Relaxed structures: amorphous As29Ge23S24Se24

A learned potential made each cell by melting and quenching, and DFT then relaxed it at 0 K.

A cell of the glass, with its volume free (As28Ge22S23Se23), relaxed in r2SCAN+rVV10:
96
Lattice="13.6879 0 0 0 13.6879 0 0 0 13.6879" pbc="T T T"
Se 12.021 4.719 0.279
Ge 8.382 7.313 0.475
Se 6.54 8.869 0.608
S 13.52 1.25 0.694
Se 9.799 1.514 0.817
S 7.652 5.192 0.844
Ge 2.518 7.484 1.529
Se 3.808 5.551 1.564
S 4.23 12.293 1.638
Se 13.466 11.008 1.724
As 7.524 12.418 1.722
Se 3.335 2.186 1.936
As 10.35 7.815 1.886
S 0.393 7.2 1.979
As 9.741 11.607 2.113
Ge 9.824 3.054 2.632
As 11.955 4.264 2.612
S 3.128 9.204 2.716
As 13.231 1.892 2.822
Ge 3.289 0.093 3.005
As 1.512 3.375 2.956
As 7.978 4.641 3.026
Ge 6.798 9.098 3
Se 7.131 0.627 3.124
Ge 0.806 9.186 3.217
Ge 9.186 9.475 3.277
Ge 10.082 5.98 3.448
S 1.188 13.287 3.674
Se 5.863 7.134 4.024
As 10.77 12.7 4.036
S 5.973 10.809 4.206
Ge 8.881 0.39 4.696
Se 9.948 2.49 5.011
S 4.171 0.189 5.082
As 2.167 6.32 5.243
Se 12.637 10.141 5.296
As 1.496 3.073 5.422
Ge 1.996 0.612 5.555
As 9.176 9.328 5.708
Se 3.511 4.347 5.801
As 10.734 6.429 5.778
As 12.526 4.678 5.938
Se 2.817 10.387 6.063
As 10.619 11.288 6.097
As 6.795 10.176 6.182
As 5.906 7.779 6.318
Ge 3.445 8.089 6.515
S 8.325 13.106 6.645
As 8.494 5.9 6.78
Ge 0.628 10.94 6.827
As 0.322 6.416 6.908
Se 6.578 2.801 7.07
Se 0.811 13.301 7.367
Ge 7.084 0.697 7.991
As 8.639 3.706 8.044
As 11.916 3.564 8.099
S 5.199 13.238 8.317
S 9.011 7.331 8.458
As 0.608 2.954 8.551
S 2.817 7.989 8.694
S 0.226 10.03 8.825
Se 11.317 13.098 8.88
As 0.789 5.368 9.141
S 3.934 4.393 9.327
Se 12.088 5.477 9.548
Se 7.853 10.857 9.659
S 8.215 0.962 9.93
Ge 4.051 6.569 9.853
Ge 12.548 11.382 9.965
S 7.873 4.294 10.098
Ge 5.781 12.024 10.097
Ge 7.877 6.508 10.191
S 5.954 7.696 10.164
Ge 9.33 12.701 10.162
S 3.868 10.86 10.344
S 11.013 9.83 10.553
S 3.482 1.129 10.742
As 0.399 1.965 10.912
S 11.847 2.264 11.318
Ge 3.514 3.302 11.319
Se 0.015 12.35 11.793
Se 2.862 6.515 11.92
Se 9.296 7.243 11.968
S 1.41 3.707 12.05
Se 0.105 8.581 12.145
S 9.907 12.641 12.336
Se 6.174 12.864 12.291
As 4.153 10.565 12.56
Se 5.341 3.517 12.73
As 10.428 10.429 12.653
As 4.174 0.487 12.821
As 2.367 8.63 12.925
Ge 12.903 10.572 13.213
Ge 5.276 5.958 13.306
Ge 11.794 2.402 13.529
As 2.673 12.318 13.605

A cell of the glass, with its volume free (As30Ge24S25Se25), relaxed in r2SCAN+rVV10:
104
Lattice="14.0877 0 0 0 14.0877 0 0 0 14.0877" pbc="T T T"
S 7.977 0.435 0.146
As 7.444 7.81 0.199
Ge 11.882 1.887 0.295
Se 4.268 1.116 0.387
S 10.247 3.455 0.366
S 13.682 3.136 0.617
As 3.039 13.106 0.681
Se 9.659 8.524 0.812
S 0.89 13.748 0.886
Ge 9.669 13.368 1.038
As 3.182 2.803 1.625
Ge 0.977 1.735 1.695
Ge 4.442 8.544 1.764
S 11.483 0.381 1.852
S 3.92 6.341 1.996
Ge 0.709 9.092 1.962
Se 12.849 10.448 2.201
S 0.371 6.925 2.432
Se 6.729 8.52 2.41
As 2.827 10.006 2.991
Se 12.103 4.726 3.292
As 8.957 12.653 3.316
Ge 2.286 6.625 3.543
As 6.55 12.004 3.451
S 0.087 1.487 3.741
As 5.299 0.084 3.841
As 8.452 0.921 3.779
Ge 3.825 2.306 4.023
As 10.012 3.836 4.105
Se 5.869 3.563 4.3
Ge 13.823 3.585 4.455
Ge 12.659 10.587 4.564
Se 1.966 4.524 4.702
As 10.543 1.516 4.932
As 3.414 13.022 4.896
As 2.784 8.597 5.021
Se 5.179 8.566 5.151
S 13.987 8.998 5.404
Se 13.728 12.507 5.411
As 7.725 6.334 5.544
As 10.364 10.343 5.617
As 6.776 0.652 5.75
As 12.422 7.434 5.863
As 6.97 12.223 5.929
As 2.777 1.101 6.006
As 9.915 5.319 6.051
S 13.099 2.893 6.474
Ge 6.214 4.572 6.474
As 4.642 11.784 6.627
S 10.374 12.248 6.762
S 4.33 5.592 7.149
Se 9.901 1.483 7.278
Ge 5.248 7.629 7.349
Ge 12.531 12.189 7.444
As 4.556 1.488 7.506
Se 14.019 6.609 7.479
As 11.049 8.847 7.484
Se 7.625 7.664 7.583
Ge 9.43 3.725 7.813
Ge 13.314 4.449 8.053
As 7.107 3.419 8.57
Se 12.772 10.102 8.555
As 4.634 13.407 8.569
Se 13.255 0.022 8.668
Se 3.802 8.468 8.981
Se 7.027 13.699 9.102
Se 11.167 4.864 9.243
S 1.737 11.426 9.256
Se 0.928 3.637 9.457
S 6.849 5.191 9.915
As 4.901 10.438 9.897
S 10.256 12.904 10.141
S 8.375 10.042 10.255
Ge 0.498 12.988 10.262
S 4.758 2.395 10.825
Se 0.962 6.975 11.061
As 6.571 9.013 11.104
Se 1.958 0.509 11.179
Se 9.091 2.465 11.154
As 2.731 10.634 11.152
Ge 8.252 12.192 11.151
Ge 6.504 0.871 11.253
As 0.209 4.648 11.52
Ge 5.714 4.242 11.636
As 10.82 4.171 11.71
S 11.874 8.966 11.843
S 13.43 11.849 11.802
Se 9.332 6.075 11.905
Ge 11.489 12.995 11.954
Se 12.339 1.14 12.209
S 5.413 13.077 12.203
S 4.775 6.175 12.252
Ge 3.202 12.883 12.257
Se 2.152 3.837 12.618
Ge 13.688 8.017 12.731
Ge 10.799 7.466 13.125
Ge 2.694 6.192 13.225
Ge 8.491 2.442 13.433
As 6.6 9.974 13.402
S 10.471 11.879 13.633
S 4.434 9.301 13.716
Se 6.702 3.902 13.831
S 1.014 9.372 13.83
S 12.636 6.454 13.95

A cell of the glass, with its volume free (As28Ge22S23Se23), relaxed in r2SCAN+rVV10:
96
Lattice="13.7366 0 0 0 13.7366 0 0 0 13.7366" pbc="T T T"
As 6.447 4.028 0.06
S 7.785 10.068 0.134
As 13.18 0.542 0.177
As 8.996 4.096 0.261
Ge 6.174 8.524 0.306
Se 3.397 6.718 0.847
As 0.024 11.964 0.881
S 13.422 6.655 1.047
Se 9.803 12.382 1.015
Ge 0.018 4.351 1.3
S 4.789 9.873 1.43
As 11.58 10.847 1.587
As 6.629 11.216 1.683
Se 7.042 6.854 1.757
Ge 1.498 7.025 2.252
Se 0.297 1.38 2.386
S 10.218 1.685 2.576
As 4.91 2.847 2.802
Se 1.559 9.22 3.187
As 9.751 13.3 3.236
As 6.6 1.023 3.297
Se 11.905 4.526 3.294
As 0.323 12.755 3.263
Ge 12.061 2.213 3.648
Se 1.962 5.328 3.801
Ge 6.988 8.099 3.788
Se 7.476 10.406 3.843
As 11.773 11.92 3.87
As 6.571 4.292 4.036
Se 3.331 1.831 4.381
Se 8.897 6.88 4.628
S 4.991 7.495 4.673
As 7.934 2.384 4.947
Ge 13.59 5.25 5.131
S 12.637 7.421 5.183
As 5.096 0.456 5.26
Ge 0.697 8.661 5.334
S 12.394 1.066 5.534
S 3.8 10.928 5.706
As 5.188 4.316 6.078
S 0.123 10.684 6.185
Ge 4.132 8.799 6.322
As 6.212 2.13 6.748
Se 10.686 4.035 6.69
Ge 8.139 6.92 6.826
Se 2.164 7.603 6.875
S 7.341 9.003 7.022
Ge 2.057 11.42 7.027
S 2.08 13.672 7.015
Ge 12.474 2.545 7.254
Se 0.893 3.524 7.363
Se 6.827 5.169 7.707
Se 10.551 11.068 7.999
S 9.752 0.925 8.141
S 9.891 7.178 8.232
As 5.559 8.566 8.316
Se 6.844 12.632 8.482
Ge 10.548 5.097 8.785
As 13.064 13.065 8.894
S 2.592 10.695 9.098
Ge 9.247 12.7 9.079
As 1.634 0.157 9.272
As 11.667 1.374 9.311
Se 13.126 8.739 9.485
As 1.268 2.558 9.648
Ge 6.199 10.605 9.623
As 5.097 0.77 9.677
S 3.518 2.953 9.717
S 12.548 5.167 9.728
As 10.873 9.536 9.872
S 9.065 4.268 10.202
S 6.734 2.107 10.279
Ge 7.788 7.559 10.28
S 8.077 9.863 10.514
Ge 0.838 10.307 10.491
Se 2.039 6.018 10.836
As 13.294 12.306 11.247
S 4.882 11.005 11.376
Se 9.721 12.853 11.396
Ge 3.514 4.292 11.616
As 5.847 5.174 11.656
As 11.259 11.07 11.805
As 12.217 5.711 11.907
As 5.395 7.608 11.886
Ge 4.784 13.203 11.856
Ge 9.781 5.363 12.034
S 9.053 7.463 12.202
Ge 1.506 1.149 12.412
Ge 2.959 7.547 12.405
Ge 7.07 1.975 12.548
Se 1.734 9.552 12.591
S 9.249 2.064 13.009
Se 12.522 3.594 12.995
S 6.531 13.67 13.188
Se 2.91 13.08 13.27
Se 2.855 3.041 13.478

A cell of the glass, with its volume free (As30Ge24S25Se25), relaxed in r2SCAN+rVV10:
104
Lattice="14.1627 0 0 0 14.1627 0 0 0 14.1627" pbc="T T T"
S 9.966 4.066 0.205
Ge 8.229 5.463 0.389
Ge 2.347 10.769 0.579
As 0.079 11.781 0.557
As 12.313 1.143 0.663
Se 2.659 0.212 0.832
As 0.97 7.256 0.77
As 13.082 8.645 0.767
Ge 9.946 1.925 0.885
S 6.083 2.125 0.998
As 4.039 12.463 1.409
Se 8.376 11.271 1.474
As 11.017 7.646 1.87
Se 2.38 8.819 1.981
S 0.801 2.7 2.188
As 12.155 5.442 2.171
S 3.586 5.136 2.315
S 11.506 11.157 2.415
As 13.639 10.345 2.508
Se 7.351 5.519 2.575
Ge 6.871 3.223 2.734
As 2.172 1.068 3.033
Se 8.725 1.653 3.12
As 0.067 6.541 3.092
Ge 1.575 4.58 3.153
Ge 7.282 11.551 3.584
Se 0.362 13.741 3.654
Se 5.839 9.741 3.866
Se 6.168 13.564 4.214
Ge 10.626 10.254 4.274
Se 9.31 8.249 4.415
S 11.983 2.692 4.481
Ge 4.222 4.887 4.468
As 3.926 12.691 4.514
Ge 11.662 4.998 4.586
Se 5.669 2.971 4.736
S 9.135 11.86 4.89
Ge 9.862 2.67 5.083
S 2.23 4.16 5.263
S 9.472 4.821 5.29
S 5.058 6.659 5.386
S 2.7 9.573 5.465
Se 12.472 9.98 5.712
As 4.595 10.653 5.799
Ge 0.972 13.963 5.938
As 13.186 5.865 6.174
As 3.415 0.172 6.332
Ge 3.075 7.446 6.531
S 9.084 1.34 6.668
Ge 11.959 7.835 6.791
As 9.448 8.049 6.824
S 0.298 12.135 7.027
Se 13.835 1.38 7.236
As 9.637 10.507 7.526
As 7.663 5.03 8.011
S 4.366 8.635 8.122
Se 7.368 11.166 8.121
S 3.436 12.943 8.12
Ge 7.894 2.549 8.226
Ge 13.578 13.559 8.481
As 6.003 1.027 8.656
Se 2.575 2.405 8.804
Se 5.356 4.97 8.777
Ge 13.035 8.032 9.077
Se 11.34 13.107 9.114
Se 10.979 5.487 9.215
Se 0.859 6.679 9.2
Ge 2.49 0.171 9.619
Ge 5.202 7.228 9.565
S 10.176 9.668 9.583
S 13.802 10.119 9.641
As 9.43 2.538 10.153
As 8.864 4.946 10.242
Ge 7.081 10.17 10.245
Ge 11.851 11.042 10.177
As 4.574 2.428 10.254
Se 7.409 7.827 10.261
Se 7.241 14.001 10.312
S 0.539 13.59 10.419
As 13.581 2.896 10.478
S 4.984 10.742 10.676
As 11.444 7.238 10.82
Ge 0.263 5.168 10.953
Se 3.814 0.478 11.513
S 3.958 7.178 11.454
As 7.812 1.667 11.792
As 11.65 3.196 12.011
Se 8.41 10.986 12.064
S 1.968 4.429 12.243
Ge 4.389 9.236 12.197
Se 12.928 6.29 12.449
S 11.718 11.275 12.42
As 11.51 0.73 12.498
As 0.866 2.435 12.479
S 2.399 10.158 12.585
As 13.571 10.119 12.949
S 6.64 5.254 13.034
Ge 5.691 3.167 13.124
As 9.209 0.307 13.329
Se 5.369 12.811 13.591
Ge 6.83 10.993 13.857
As 13.2 3.324 13.983
S 5.721 9.048 13.988
Se 9.455 7.473 14.161

A cell of the glass, with its volume free (As28Ge22S23Se23), relaxed in r2SCAN+rVV10:
96
Lattice="13.8515 0 0 0 13.8515 0 0 0 13.8515" pbc="T T T"
S 6.707 9.327 0.132
Ge 11.154 4.3 0.206
S 1.723 12.313 0.292
As 2.195 1.9 0.364
Se 6.373 13.17 0.569
Ge 7.772 11.254 0.682
S 12.587 13.377 0.811
As 3.411 10.896 0.861
Ge 11.014 11.792 1.109
Se 11.949 9.62 1.16
Se 2.011 9.071 1.729
Ge 5.959 4.867 1.767
Se 5.644 2.398 1.942
As 0.439 12.712 2.132
As 13.723 3.262 2.328
Ge 0.034 10.216 2.382
Se 4.027 5.928 2.543
As 3.256 2.243 2.638
As 11.409 4.188 2.603
As 12.568 6.362 2.631
S 7.792 5.562 2.824
As 6.087 12.554 2.926
Se 9.983 12.695 3.016
As 8.18 11.117 3.118
Se 3.327 13.843 3.368
As 0.575 5.184 3.812
As 10.69 7.387 3.801
Ge 6.255 0.969 4.098
Se 0 1.803 4.241
S 5.327 9.063 4.444
S 13.782 9.33 4.438
Ge 5.087 6.825 4.494
Se 8.361 1.98 4.744
As 7.01 5.362 4.96
As 11.611 9.367 5.029
As 3.248 9.191 5.403
As 13.376 3.791 5.577
Ge 4.269 0.689 5.713
S 5.353 12.389 5.818
As 10.43 6.062 5.889
Se 3.251 6.83 5.981
As 8.26 7.271 5.974
Se 0.917 12.542 6.203
S 13.836 6.863 6.339
Ge 8.179 1.363 7.015
Se 1.52 3.726 6.964
As 11.873 7.8 7.031
Se 8.803 12.943 7.236
As 12.686 13.137 7.272
S 7.189 9.83 7.549
Se 3.671 9.918 7.671
Ge 6.65 12.019 7.651
S 9.719 2.734 7.91
S 6.166 1.851 7.963
Ge 1.683 11.126 7.961
Ge 0.666 5.63 8.104
Se 7.373 6.429 8.061
S 0.053 9.673 8.42
As 13.429 1.186 8.698
As 2.012 0.755 8.81
Ge 12.614 11.403 9.096
Se 12.547 5.057 9.327
Ge 7.158 8.44 9.35
As 2.591 6.619 9.357
Se 10.468 10.687 9.579
As 5.332 12.355 9.716
S 3.677 4.67 9.785
Ge 10.571 8.187 9.769
Ge 6.195 0.781 9.987
Ge 9.085 2.618 10.045
As 2.122 12.419 9.986
S 7.589 4.208 10.532
S 5.24 8.305 10.538
Se 8.437 0.462 10.697
S 8.576 8.414 11.018
As 13.078 0.572 11.123
Ge 1.576 1.458 11.12
S 6.87 11.476 11.111
As 13.801 12.098 11.118
S 10.931 3.048 11.163
Ge 2.246 3.952 11.448
Ge 12.967 6.173 11.385
Se 4.999 2.151 11.556
Se 1.56 6.4 11.573
S 12.107 8.147 11.62
Ge 5.645 9.864 12.097
As 3.46 0.517 12.522
S 3.491 10.301 12.509
Ge 7.987 4.51 12.726
S 13.176 4.763 13.132
As 10.564 2.079 13.196
Se 9.724 6.009 13.267
S 9.588 11.606 13.252
Se 5.967 5.534 13.362
S 2.899 3.963 13.63
Se 8.268 2.42 13.794

A cell of the glass, with its volume free (As30Ge24S25Se25), relaxed in r2SCAN+rVV10:
104
Lattice="14.0751 0 0 0 14.0751 0 0 0 14.0751" pbc="T T T"
Se 5.516 1.765 0.053
S 9.84 2.244 0.111
Ge 0.824 4.791 0.661
Se 2.704 12.418 0.719
Se 1.831 2.653 0.796
As 11.854 9.126 1.166
S 12.863 4.48 1.467
As 4.322 0.498 1.562
Ge 3.953 5.853 1.725
Se 12.942 11.207 1.78
S 7.485 3.795 1.86
S 1.793 6.436 1.881
S 5.246 7.632 2.083
S 5.89 13.1 2.074
Se 12.568 0.73 2.15
Ge 9.292 2.529 2.272
As 4.256 11.523 2.312
S 8.836 6.952 2.492
Ge 12.686 2.886 3.104
Se 12.343 7.77 3.106
Se 8.813 0.366 3.165
S 4.222 4.222 3.204
As 9.396 10.639 3.238
Ge 6.865 6.945 3.548
S 10.627 3.659 3.658
Ge 6.405 4.46 3.723
Ge 10.125 8.29 3.761
As 11.668 11.434 3.844
Ge 11.082 13.893 3.822
Se 0.836 12.929 3.952
Ge 3.191 12.639 4.274
As 0.376 3.051 4.84
As 2.118 9.728 4.752
Se 3.652 0.807 4.893
S 6.527 8.696 4.927
S 6.841 2.745 5.083
As 3.413 7.682 5.308
As 1.786 5.784 5.36
Ge 1.232 0.675 5.517
Se 8.905 11.38 5.494
S 3.66 11.067 5.802
Se 11.439 0.65 6.02
Se 10.053 7.714 6.064
As 12.71 4.087 6.318
Ge 8.268 9.227 6.265
Se 0.521 9.647 6.521
Ge 8.952 0.827 6.626
S 3.068 4.486 6.701
As 13.593 11.836 6.697
As 13.892 6.26 6.805
S 6.535 5.742 7.061
Ge 6.909 3.541 7.182
As 1.539 13.199 7.49
Se 3.658 8.087 7.654
Ge 4.414 5.889 7.846
S 8.878 2.929 7.948
S 5.176 2.506 8.247
As 13.532 3.302 8.515
Se 9.213 13.139 8.461
As 6.857 13.232 8.531
Se 7.829 9.352 8.573
Se 12.434 10.796 8.588
As 5.982 10.899 8.765
As 0.566 5.474 9.029
S 11.006 6.303 9.112
Se 0.698 0.482 9.254
As 12.974 7.129 9.825
As 11.521 2.639 9.851
S 4.441 5.68 10.052
Ge 4.986 3.519 10.231
As 7.979 5.271 10.315
S 1.478 9.172 10.388
Ge 13.861 10.698 10.479
Ge 10.401 4.73 10.62
S 11.898 13.393 10.706
As 6.369 0.135 10.818
Ge 0.983 12.813 10.849
S 3.167 12.321 11.001
As 10.616 8.945 11.109
Se 3.126 2.437 11.241
Ge 6.46 10.677 11.165
As 8.688 0.819 11.326
Se 6.947 3.482 11.563
Ge 9.865 12.81 11.551
Se 12.983 2.591 11.745
Ge 2.888 10.244 11.791
Ge 8.879 10.564 11.754
Se 7.734 6.95 12.031
Se 4.917 9.04 12.041
Ge 12.999 6.52 12.256
As 12.294 10.335 12.345
S 6.056 12.556 12.321
As 12.479 0.363 12.619
S 0.851 5.385 12.577
S 0.547 13.753 12.837
As 10.974 5.362 12.931
As 9.826 7.533 13.02
Ge 3.655 3.142 13.441
As 13.577 8.595 13.509
Se 4.488 5.349 13.556
As 8.403 0.512 13.816
Se 1.788 10.321 13.94
S 8.785 10.881 14.016
As 10.104 12.744 14.039
